Relaxed structures: Ni3AuSn6

In Ni3AuSn6, a fraction x of the Sn atoms was replaced by Pb. Every composition used one cell of 20 atoms with 12 of these sites, and the atoms and the lattice relaxed.

Ni3AuSn6 (C2/m), relaxed in r2SCAN:
{"group": "C2/m", "cell": {"a": 7.407, "b": 4.274, "c": 12.773, "beta": 101.07}, "sites": [["Au", "2d", 0, 0.5, 0.5], ["Ni", "2a", 0, 0, 0], ["Ni", "4i", 0.0711, 0.5, 0.7114], ["Sn", "4i", 0.0731, 0, 0.2201], ["Sn", "4i", 0.1413, 0.5, 0.9233], ["Sn", "4i", 0.2065, 0, 0.6188]]}

Ni3AuSn6 (C2/m), relaxed in PBEsol:
{"group": "C2/m", "cell": {"a": 7.373, "b": 4.252, "c": 12.722, "beta": 101.06}, "sites": [["Au", "2d", 0, 0.5, 0.5], ["Ni", "2a", 0, 0, 0], ["Ni", "4i", 0.071, 0.5, 0.7108], ["Sn", "4i", 0.0731, 0, 0.2204], ["Sn", "4i", 0.1413, 0.5, 0.9231], ["Sn", "4i", 0.206, 0, 0.6173]]}

Ni6Au2Sn9Pb3 (Pm), relaxed in PBEsol:
{"group": "Pm", "cell": {"a": 7.474, "b": 4.283, "c": 12.859, "beta": 100.93}, "sites": [["Au", "1a", 0.4884, 0, 0.4968], ["Au", "1b", 0.0105, 0.5, 0.4997], ["Ni", "1a", 0.4183, 0, 0.2905], ["Ni", "1a", 0.5663, 0, 0.7116], ["Ni", "1a", 0.9937, 0, 0.0043], ["Ni", "1b", 0.0781, 0.5, 0.7081], ["Ni", "1b", 0.5063, 0.5, 0.997], ["Ni", "1b", 0.936, 0.5, 0.2912], ["Pb", "1b", 0.1403, 0.5, 0.9232], ["Pb", "1b", 0.575, 0.5, 0.2234], ["Pb", "1b", 0.705, 0.5, 0.6126], ["Sn", "1a", 0.0704, 0, 0.2194], ["Sn", "1a", 0.2091, 0, 0.6191], ["Sn", "1a", 0.3596, 0, 0.0771], ["Sn", "1a", 0.6435, 0, 0.922], ["Sn", "1a", 0.7998, 0, 0.3875], ["Sn", "1a", 0.9241, 0, 0.7765], ["Sn", "1b", 0.2893, 0.5, 0.3813], ["Sn", "1b", 0.4297, 0.5, 0.7801], ["Sn", "1b", 0.8566, 0.5, 0.0788]]}

Ni6Au2Sn7Pb5 (Pm), relaxed in PBEsol:
{"group": "Pm", "cell": {"a": 7.529, "b": 4.318, "c": 12.922, "beta": 100.98}, "sites": [["Au", "1a", 0.4995, 0, 0.4973], ["Au", "1b", 0.9992, 0.5, 0.4968], ["Ni", "1a", 0.4291, 0, 0.2923], ["Ni", "1a", 0.5724, 0, 0.7142], ["Ni", "1a", 0.9913, 0, 0.9989], ["Ni", "1b", 0.0725, 0.5, 0.7103], ["Ni", "1b", 0.5057, 0.5, 0.9957], ["Ni", "1b", 0.9283, 0.5, 0.2922], ["Pb", "1a", 0.0736, 0, 0.2205], ["Pb", "1a", 0.2073, 0, 0.6161], ["Pb", "1b", 0.1414, 0.5, 0.9235], ["Pb", "1b", 0.5725, 0.5, 0.2213], ["Pb", "1b", 0.7063, 0.5, 0.6159], ["Sn", "1a", 0.3609, 0, 0.0753], ["Sn", "1a", 0.6422, 0, 0.9219], ["Sn", "1a", 0.7948, 0, 0.3858], ["Sn", "1a", 0.9248, 0, 0.779], ["Sn", "1b", 0.2942, 0.5, 0.3861], ["Sn", "1b", 0.4294, 0.5, 0.7805], ["Sn", "1b", 0.8546, 0.5, 0.0762]]}

Ni6Au2SnPb11 (Pm), relaxed in PBEsol:
{"group": "Pm", "cell": {"a": 7.686, "b": 4.415, "c": 13.126, "beta": 101.12}, "sites": [["Au", "1a", 0.5001, 0, 0.5007], ["Au", "1b", 0.0007, 0.5, 0.5018], ["Ni", "1a", 0.0063, 0, 0.9934], ["Ni", "1a", 0.4295, 0, 0.2951], ["Ni", "1a", 0.5712, 0, 0.7064], ["Ni", "1b", 0.0719, 0.5, 0.7106], ["Ni", "1b", 0.4896, 0.5, 0.9975], ["Ni", "1b", 0.9303, 0.5, 0.2953], ["Pb", "1a", 0.0728, 0, 0.224], ["Pb", "1a", 0.2051, 0, 0.6132], ["Pb", "1a", 0.3548, 0, 0.0776], ["Pb", "1a", 0.6404, 0, 0.9222], ["Pb", "1a", 0.7947, 0, 0.3881], ["Pb", "1a", 0.9281, 0, 0.7781], ["Pb", "1b", 0.2951, 0.5, 0.3874], ["Pb", "1b", 0.4252, 0.5, 0.7771], ["Pb", "1b", 0.5749, 0.5, 0.2228], ["Pb", "1b", 0.7057, 0.5, 0.6132], ["Pb", "1b", 0.8614, 0.5, 0.0756], ["Sn", "1b", 0.1421, 0.5, 0.9199]]}

Ni3AuPb6 (C2/m), relaxed in r2SCAN:
{"group": "C2/m", "cell": {"a": 7.744, "b": 4.459, "c": 13.309, "beta": 101.13}, "sites": [["Au", "2d", 0, 0.5, 0.5], ["Ni", "2a", 0, 0, 0], ["Ni", "4i", 0.0704, 0.5, 0.7051], ["Pb", "4i", 0.0736, 0, 0.224], ["Pb", "4i", 0.1413, 0.5, 0.9207], ["Pb", "4i", 0.2053, 0, 0.6132]]}

Ni3AuPb6 (C2/m), relaxed in PBEsol:
{"group": "C2/m", "cell": {"a": 7.685, "b": 4.429, "c": 13.203, "beta": 101.15}, "sites": [["Au", "2d", 0, 0.5, 0.5], ["Ni", "2a", 0, 0, 0], ["Ni", "4i", 0.0699, 0.5, 0.7048], ["Pb", "4i", 0.0738, 0, 0.2243], ["Pb", "4i", 0.1412, 0.5, 0.9209], ["Pb", "4i", 0.2047, 0, 0.6122]]}
